Computed properties of La8Sb5S3 (R-3m)

This crystal was built from La8As5S3 (R-3m; itself a constructed crystal) by replacing As by Sb.

Our DFT code relaxed the cell in r2SCAN, with our DFT code's soft PAW datasets, plane waves to 500 eV, Gaussian smearing of 0.1 eV. A copy was also relaxed with the hybrid HSE06 (our DFT code) and PBEsol (our DFT code).

Computing times, on virtual CPUs of a shared AMD EPYC server
Method | k-points | One run
r2SCAN (our DFT code) | 4×4×4 | 97 s on 1 CPU
PBEsol (our DFT code) | 4×4×4 | 52 s on 1 CPU
r2SCAN+D3(BJ)-ATM (our DFT code) | 4×4×4 | 54 s on 1 CPU
MS1 (VASP) | 4×4×4 | not given
HSE06 (our DFT code) | 4×4×4 | 50 s on 8 CPUs
One run is the wall time to compute the 16-atom cell from scratch, at fixed geometry with those k-points, plus any analysis of its bands, orbitals and charges, which differs between methods.

The formation energy's elemental references include the S8 molecule. HSE06 tends to make a metal's bands too wide and its moments too large, so a GGA is often nearer to measurement. The density of states is a broadened average over interpolated bands, and can be 20% or more from the value at the Fermi level itself.

Formation energy (eV/atom): r2SCAN gives −1.841, HSE06 gives −1.800, PBEsol gives −1.585
Volume per atom (Å³): r2SCAN gives 31.60, HSE06 gives 31.18, PBEsol gives 30.15
Bulk modulus (GPa): r2SCAN gives 63, HSE06 gives 64, PBEsol gives 66
Density of states within 0.4 eV of E_F (states/eV per atom): r2SCAN gives 0.38, HSE06 gives 0.31, PBEsol gives 0.40
Shear modulus (GPa): r2SCAN gives 36, HSE06 gives 37, PBEsol gives 36
Debye temperature from elasticity (K): r2SCAN gives 257, HSE06 gives 261, PBEsol gives 255

It has no band gap in r2SCAN. It has none in HSE06 either.

At 0 K, the machine-learned potential MACE-MPA-0 finds no imaginary vibration at the zone centre.

data_La8Sb5S3
_symmetry_space_group_name_H-M 'R-3m'
_symmetry_Int_Tables_number 166
_cell_length_a 8.953
_cell_length_b 8.953
_cell_length_c 21.85
_cell_angle_alpha 90
_cell_angle_beta 90
_cell_angle_gamma 120
loop_
_atom_site_label
_atom_site_fract_x
_atom_site_fract_y
_atom_site_fract_z
S1 0 0.5 0
Sb1 0 0 0
Sb2 0 0 0.5
Sb3 0 0.5 0.5
La1 0 0 0.2553
La2 0.1707 0.3415 0.0795